Relaxed surfaces of NaAlSe2 (Cc)

Miller indices refer to the conventional cell with roughly a = 10.8 Å, b = 10.7 Å, c = 14.1 Å, beta = 101.2°. A slab's termination, or an adsorbate's site, needn't be the most stable one. Unless it was free, the lattice is the bulk crystal's, which may come from another functional.

A (001) slab (8 Al, 8 Na and 16 Se atoms), relaxed in r2SCAN with the first 12 atoms held:
32
Lattice="7.5915 0 0 -0.0345 7.5914 0 0 0 27.3627" pbc="T T F"
Al 6.376 5.969 11.53
Al 6.37 2.226 11.666
Na 2.23 4.128 11.988
Na 2.191 0.276 12.07
Se 6.638 0.265 13.004
Se 6.666 4.138 13.055
Se 2.869 2.239 14.307
Se 2.818 5.962 14.358
Na 5.911 5.988 15.27
Na 6.053 2.237 15.389
Al 2.591 0.331 15.704
Al 2.574 4.068 15.828
Se 6.283 3.638 7.388
Se 2.57 3.71 7.434
Na 2.576 0.692 8.61
Na 6.295 0.64 8.718
Al 0.603 3.987 8.731
Al 4.457 3.98 8.866
Se 0.644 6.057 9.976
Se 4.402 6.031 10.158
Se 0.705 2.153 10.289
Se 4.326 2.18 10.491
Se 0.542 0.279 16.874
Se 4.515 0.259 17.082
Se 0.602 4.131 17.201
Se 4.435 4.164 17.383
Al 0.668 2.083 18.496
Al 4.404 2.097 18.634
Na 2.476 6.33 18.648
Na 6.35 6.361 18.735
Se 6.372 1.823 19.929
Se 2.493 1.747 19.977

A (010) slab (16 Al, 16 Na and 32 Se atoms), relaxed in r2SCAN with the first 32 atoms held:
64
Lattice="10.7603 0 0 2.698 13.7947 0 0 0 27.0345" pbc="T T F"
Se 2.226 4.559 11.237
Na 10.796 13.671 11.22
Se 5.195 1.732 11.498
Se 10.437 1.741 11.514
Al 7.809 7.208 11.454
Al 10.452 9.931 11.534
Na 8.053 3.574 11.776
Se 4.927 12.709 11.772
Se 6.24 5.862 12.659
Na 6.712 10.389 12.661
Al 1.087 3.17 12.801
Se 3.831 8.827 12.766
Al 3.728 0.435 12.861
Se 9.198 8.438 12.937
Na 12.08 6.893 13.018
Se 11.623 11.405 13.033
Se 10.274 4.508 14.002
Na 13.429 13.79 14.017
Se 7.849 1.541 14.098
Al 5.077 7.332 14.174
Al 2.436 10.067 14.233
Se 2.482 1.929 14.269
Na 5.363 3.492 14.374
Se 7.589 12.759 14.375
Se 3.578 5.811 15.262
Na 9.402 10.472 15.258
Al 9.103 3.033 15.5
Se 6.544 8.63 15.536
Se 11.786 8.639 15.52
Al 6.46 0.31 15.58
Na 9.447 6.773 15.815
Se 3.575 11.456 15.797
Se 9.151 8.66 7.323
Na 6.891 6.333 7.999
Se 2.427 1.542 8.663
Se 5.037 4.486 8.722
Al 10.228 7.59 9.099
Al 8.1 9.764 9.101
Se 12.799 12.821 9.093
Na 11.191 3.425 9.266
Se 9.082 5.749 9.928
Al 3.787 3.002 9.976
Se 6.343 8.597 10.041
Al 1.02 0.235 10.077
Se 11.969 8.524 10.241
Se 8.963 11.432 10.386
Na 4.22 6.432 10.593
Na 3.121 10.804 10.605
Na 1.772 3.907 16.43
Na 5.569 13.33 16.442
Se 7.614 4.535 16.649
Se 10.62 1.627 16.794
Se 4.994 1.7 16.993
Al 2.369 7.132 16.957
Al 5.136 9.9 17.059
Se 10.431 12.647 17.106
Na 12.54 10.322 17.768
Al 8.879 0.693 17.936
Al 6.751 2.867 17.933
Se 11.45 5.924 17.942
Se 6.386 11.383 18.312
Se 3.776 8.439 18.371
Na 8.24 13.231 19.036
Se 7.802 1.763 19.712

A (111) slab (16 Al, 16 Na and 32 Se atoms), relaxed in r2SCAN with the first 25 atoms held:
64
Lattice="7.5915 0 0 1.9466 16.7465 0 0 0 27.327" pbc="T T F"
Se 2.105 2.417 11.392
Se 5.695 15.808 11.37
Na 6.283 12.816 11.537
Se 7.827 5.631 11.603
Se 4.107 5.647 11.67
Na 2.602 16.573 11.866
Se 1.847 13.7 12.134
Se 7.826 10.248 12.18
Na 5.961 7.894 12.31
Se 4.167 10.418 12.264
Na 2.209 7.922 12.48
Al 2.143 11.472 12.922
Na 4.084 2.979 13.664
Na 7.823 3.079 13.663
Al 5.939 15.945 13.764
Se 5.993 0.306 14.443
Se 5.644 13.655 14.408
Se 2.116 0.497 14.513
Na 6.322 10.699 14.757
Na 2.46 14.545 15.024
Se 7.815 8.01 15.079
Se 4.1 8.15 15.212
Se 1.875 11.463 15.295
Se 2.191 4.532 15.498
Se 5.915 4.593 15.499
Al 4.059 3.473 8.117
Se 3.811 1.186 8.15
Se 6.126 4.483 8.23
Se 2.106 4.695 8.235
Na 7.846 7.076 8.313
Na 6.764 14.912 8.616
Na 0.605 1.796 8.738
Se 7.979 12.371 8.798
Se 4.298 12.6 9.102
Se 1.893 15.835 9.093
Se 2.272 8.906 9.244
Se 5.992 8.981 9.248
Al 2.225 13.61 9.707
Al 7.962 10.243 9.759
Al 4.1 10.355 9.817
Al 4.022 1.238 10.55
Al 5.948 4.516 10.627
Al 2.196 4.66 10.631
Se 6.007 2.266 11.382
Al 2.098 9.233 15.961
Al 7.868 5.865 16.057
Al 4.033 5.963 16.079
Al 6.002 13.586 16.749
Al 5.981 0.154 16.809
Al 2.174 0.265 16.881
Na 6.26 8.699 17.646
Se 5.805 11.453 17.632
Se 8.034 14.637 17.554
Na 3.05 12.124 17.833
Se 4.12 14.802 17.754
Se 0.246 1.326 17.854
Se 4.109 1.315 17.936
Na 5.974 3.498 18.127
Na 2.166 3.557 18.177
Se 1.835 9.391 18.398
Se 7.778 5.897 18.534
Se 4.138 6.008 18.561
Al 2.136 7.146 18.581
Na 6.2 15.598 19.456

A (11-1) slab (16 Al, 16 Na and 32 Se atoms), relaxed in r2SCAN with the first 26 atoms held:
64
Lattice="7.5915 0 0 1.8776 14.9213 0 0 0 28.7865" pbc="T T F"
Al 7.822 5.339 11.694
Se 4.037 0.853 11.847
Se 0.314 0.819 11.897
Al 4.009 9.794 11.906
Na 7.823 13.41 12.115
Se 2.255 4.213 12.218
Na 4.084 13.356 12.199
Se 5.914 4.05 12.315
Se 7.555 7.323 12.996
Na 4.41 6.456 13.342
Na 8.247 10.13 13.86
Se 3.748 9.297 14.232
Na 4.049 2.874 14.358
Na 7.889 3.033 14.428
Se 2.116 12.714 14.743
Se 5.993 12.551 14.864
Al 7.782 6.679 15.304
Al 3.993 11.378 15.422
Se 2.188 5.447 15.727
Se 5.903 5.258 15.772
Se 5.915 1.048 15.87
Se 2.195 1.112 15.893
Al 2.162 14.633 16.141
Al 5.905 14.516 16.214
Se 7.491 8.788 16.415
Na 4.336 7.805 16.83
Se 2.06 9.705 7.689
Se 6.068 9.641 7.845
Na 0.316 0.242 8.554
Se 5.899 2.416 8.73
Se 2.228 2.561 8.71
Al 4.018 9.026 8.664
Se 4.071 13.066 8.71
Se 7.838 13.062 8.783
Al 7.819 3.706 8.885
Al 2.167 11.68 9.04
Al 5.942 11.666 9.129
Se 7.582 5.934 9.36
Na 4.351 4.889 9.864
Na 7.996 8.865 10.146
Se 3.793 7.74 10.62
Al 5.977 2.002 11.112
Al 2.17 2.113 11.088
Se 2.096 11.096 11.376
Se 6.006 10.998 11.456
Na 8.055 11.631 17.506
Se 3.709 10.749 17.671
Al 2.088 5.043 18.084
Al 6 4.942 18.152
Se 6.005 13.987 18.531
Se 2.099 14.092 18.494
Na 5.938 1.393 18.73
Na 2.184 1.32 18.785
Se 7.883 3.647 18.843
Se 4.013 3.718 18.837
Al 7.815 8.317 18.772
Al 4.029 12.714 19.068
Se 2.269 7.143 19.169
Se 5.933 6.945 19.397
Se 7.552 10.224 19.989
Na 4.791 9.747 20.234
Na 3.911 5.708 20.923
Na 8.861 12.364 21.014
Se 4.008 12.27 21.315
